Relaxed surfaces of IrFe2Co (Fm-3m)

Miller indices refer to the conventional cell with roughly a = 5.8 Å. A slab's termination, or an adsorbate's site, needn't be the most stable one. Unless it was free, the lattice is the bulk crystal's, which may come from another functional.

A (110) slab (5 Co, 10 Fe and 5 Ir atoms, net moment 44.1 μB), relaxed in RPBE:
20
Lattice="4.1994 0 0 0 5.9388 0 0 0 22.7188" pbc="T T F"
Fe 2.1 1.489 7.097
Fe 2.1 4.45 7.097
Ir 0 0 7.242
Co 0 2.969 7.341
Fe 0 1.477 9.25
Ir 2.1 2.969 9.236
Fe 0 4.461 9.25
Co 2.1 0 9.262
Ir 0 0 11.359
Fe 2.1 1.492 11.359
Co 0 2.969 11.359
Fe 2.1 4.447 11.359
Co 2.1 0 13.457
Fe 0 1.477 13.469
Ir 2.1 2.969 13.483
Fe 0 4.461 13.469
Co 0 2.969 15.378
Ir 0 0 15.477
Fe 2.1 1.489 15.622
Fe 2.1 4.45 15.622

A (110) slab with N added as an adsorbate (10 Co, 20 Fe, 10 Ir and 1 N atoms, net moment 86.7 μB), relaxed in RPBE with the first 24 atoms held:
41
Lattice="4.1994 5.9388 0 -4.1994 5.9388 0 0 0 22.7188" pbc="T T F"
Fe -2.1 4.45 5.847
Fe 2.1 4.45 5.847
Fe -2.1 7.427 5.847
Fe 2.1 7.427 5.847
Ir 0 0 5.992
Ir 0 5.939 5.992
Co 0 2.969 6.091
Co 0 8.908 6.091
Fe 0 1.477 8
Ir -2.1 2.969 7.986
Ir 2.1 2.969 7.986
Fe 0 4.461 8
Co -2.1 5.939 8.012
Co 2.1 5.939 8.012
Fe 0 7.416 8
Fe 0 10.4 8
Ir 0 0 10.109
Co 0 2.969 10.109
Fe -2.1 4.447 10.109
Fe 2.1 4.447 10.109
Ir 0 5.939 10.109
Fe -2.1 7.431 10.109
Fe 2.1 7.431 10.109
Co 0 8.908 10.109
Fe -0.012 1.475 12.236
Ir 2.086 2.969 12.235
Fe -0.012 4.464 12.236
Co -2.103 5.937 12.207
Co 2.096 5.941 12.207
Fe -0.003 7.421 12.203
Ir 2.087 8.908 12.199
Fe -0.003 10.396 12.203
Co -0.034 8.908 14.112
Co 0.075 2.969 14.188
Ir 0.03 5.999 14.213
Ir 0.03 11.817 14.213
Fe 2.1 4.462 14.364
Fe -2.099 7.415 14.364
Fe -2.053 4.428 14.451
Fe 2.146 7.449 14.451
N -1.387 2.969 15.298

A (110) slab with N added as an adsorbate (10 Co, 20 Fe, 10 Ir and 1 N atoms, net moment 86.8 μB), relaxed in RPBE with the first 24 atoms held:
41
Lattice="4.1994 5.9388 0 -4.1994 5.9388 0 0 0 22.7188" pbc="T T F"
Fe -2.1 4.45 5.847
Fe 2.1 4.45 5.847
Fe -2.1 7.427 5.847
Fe 2.1 7.427 5.847
Ir 0 0 5.992
Ir 0 5.939 5.992
Co 0 2.969 6.091
Co 0 8.908 6.091
Fe 0 1.477 8
Ir -2.1 2.969 7.986
Ir 2.1 2.969 7.986
Fe 0 4.461 8
Co -2.1 5.939 8.012
Co 2.1 5.939 8.012
Fe 0 7.416 8
Fe 0 10.4 8
Ir 0 0 10.109
Co 0 2.969 10.109
Fe -2.1 4.447 10.109
Fe 2.1 4.447 10.109
Ir 0 5.939 10.109
Fe -2.1 7.431 10.109
Fe 2.1 7.431 10.109
Co 0 8.908 10.109
Fe 0.008 1.489 12.222
Ir 2.1 2.969 12.179
Fe 0.008 4.45 12.222
Co -2.1 5.924 12.197
Co 2.1 5.954 12.197
Fe -0.008 7.428 12.222
Fe -0.008 10.389 12.222
Ir -2.1 2.969 12.254
Ir 0 0 14.209
Co 0.103 2.969 14.19
Ir 0 5.939 14.209
Co -0.103 8.908 14.19
Fe -2.1 4.438 14.366
Fe 2.1 4.632 14.415
Fe -2.1 7.246 14.415
Fe 2.1 7.44 14.366
N 2.1 2.969 15.053

A (110) slab with O added as an adsorbate (10 Co, 20 Fe, 10 Ir and 1 O atoms, net moment 88.1 μB), relaxed in RPBE with the first 24 atoms held:
41
Lattice="4.1994 5.9388 0 -4.1994 5.9388 0 0 0 22.7188" pbc="T T F"
Fe -2.1 4.45 5.847
Fe 2.1 4.45 5.847
Fe -2.1 7.427 5.847
Fe 2.1 7.427 5.847
Ir 0 0 5.992
Ir 0 5.939 5.992
Co 0 2.969 6.091
Co 0 8.908 6.091
Fe 0 1.477 8
Ir -2.1 2.969 7.986
Ir 2.1 2.969 7.986
Fe 0 4.461 8
Co -2.1 5.939 8.012
Co 2.1 5.939 8.012
Fe 0 7.416 8
Fe 0 10.4 8
Ir 0 0 10.109
Co 0 2.969 10.109
Fe -2.1 4.447 10.109
Fe 2.1 4.447 10.109
Ir 0 5.939 10.109
Fe -2.1 7.431 10.109
Fe 2.1 7.431 10.109
Co 0 8.908 10.109
Fe -0.006 1.484 12.237
Ir 2.095 2.969 12.227
Fe -0.006 4.455 12.237
Co -2.099 5.93 12.209
Co 2.101 5.948 12.209
Fe 0.002 7.418 12.2
Ir 2.093 8.908 12.22
Fe 0.002 10.399 12.2
Co -0.053 8.908 14.096
Co 0.105 2.969 14.182
Ir 0.036 5.994 14.205
Ir 0.036 11.823 14.205
Fe 2.104 4.467 14.351
Fe -2.096 7.411 14.351
Fe -2.072 4.44 14.483
Fe 2.128 7.437 14.483
O -1.358 2.969 15.447

A (110) slab with O added as an adsorbate (10 Co, 20 Fe, 10 Ir and 1 O atoms, net moment 88.1 μB), relaxed in RPBE with the first 24 atoms held:
41
Lattice="4.1994 5.9388 0 -4.1994 5.9388 0 0 0 22.7188" pbc="T T F"
Fe -2.1 4.45 5.847
Fe 2.1 4.45 5.847
Fe -2.1 7.427 5.847
Fe 2.1 7.427 5.847
Ir 0 0 5.992
Ir 0 5.939 5.992
Co 0 2.969 6.091
Co 0 8.908 6.091
Fe 0 1.477 8
Ir -2.1 2.969 7.986
Ir 2.1 2.969 7.986
Fe 0 4.461 8
Co -2.1 5.939 8.012
Co 2.1 5.939 8.012
Fe 0 7.416 8
Fe 0 10.4 8
Ir 0 0 10.109
Co 0 2.969 10.109
Fe -2.1 4.447 10.109
Fe 2.1 4.447 10.109
Ir 0 5.939 10.109
Fe -2.1 7.431 10.109
Fe 2.1 7.431 10.109
Co 0 8.908 10.109
Fe 0.006 1.486 12.218
Ir -2.1 2.969 12.234
Ir 2.1 2.969 12.214
Fe 0.006 4.453 12.218
Co -2.1 5.939 12.205
Co 2.1 5.938 12.205
Fe -0.006 7.425 12.218
Fe -0.006 10.391 12.218
Ir 0 0 14.199
Co -0.03 2.969 14.159
Ir 0 5.939 14.199
Co 0.03 8.908 14.159
Fe -2.1 4.453 14.36
Fe 2.1 4.512 14.443
Fe -2.1 7.365 14.443
Fe 2.1 7.425 14.36
O 2.1 2.969 15.471

A (110) slab (10 Co, 20 Fe and 10 Ir atoms, net moment 87.9 μB), relaxed in RPBE with the first 24 atoms held:
40
Lattice="4.1994 5.9388 0 -4.1994 5.9388 0 0 0 22.7188" pbc="T T F"
Fe -2.1 4.45 5.847
Fe 2.1 4.45 5.847
Fe -2.1 7.427 5.847
Fe 2.1 7.427 5.847
Ir 0 0 5.992
Ir 0 5.939 5.992
Co 0 2.969 6.091
Co 0 8.908 6.091
Fe 0 1.477 8
Ir -2.1 2.969 7.986
Ir 2.1 2.969 7.986
Fe 0 4.461 8
Co -2.1 5.939 8.012
Co 2.1 5.939 8.012
Fe 0 7.416 8
Fe 0 10.4 8
Ir 0 0 10.109
Co 0 2.969 10.109
Fe -2.1 4.447 10.109
Fe 2.1 4.447 10.109
Ir 0 5.939 10.109
Fe -2.1 7.431 10.109
Fe 2.1 7.431 10.109
Co 0 8.908 10.109
Fe 0.006 1.477 12.222
Ir -2.092 2.969 12.237
Fe 0.006 4.462 12.222
Co -2.092 5.937 12.207
Co 2.107 5.94 12.207
Fe 0.007 7.417 12.219
Ir -2.093 8.908 12.231
Fe 0.007 10.4 12.219
Co 0.017 2.969 14.128
Co 0.013 8.908 14.126
Ir -4.184 5.936 14.226
Ir 0.016 5.942 14.226
Fe -2.083 4.45 14.374
Fe 2.112 4.452 14.37
Fe -2.087 7.426 14.37
Fe 2.116 7.428 14.374
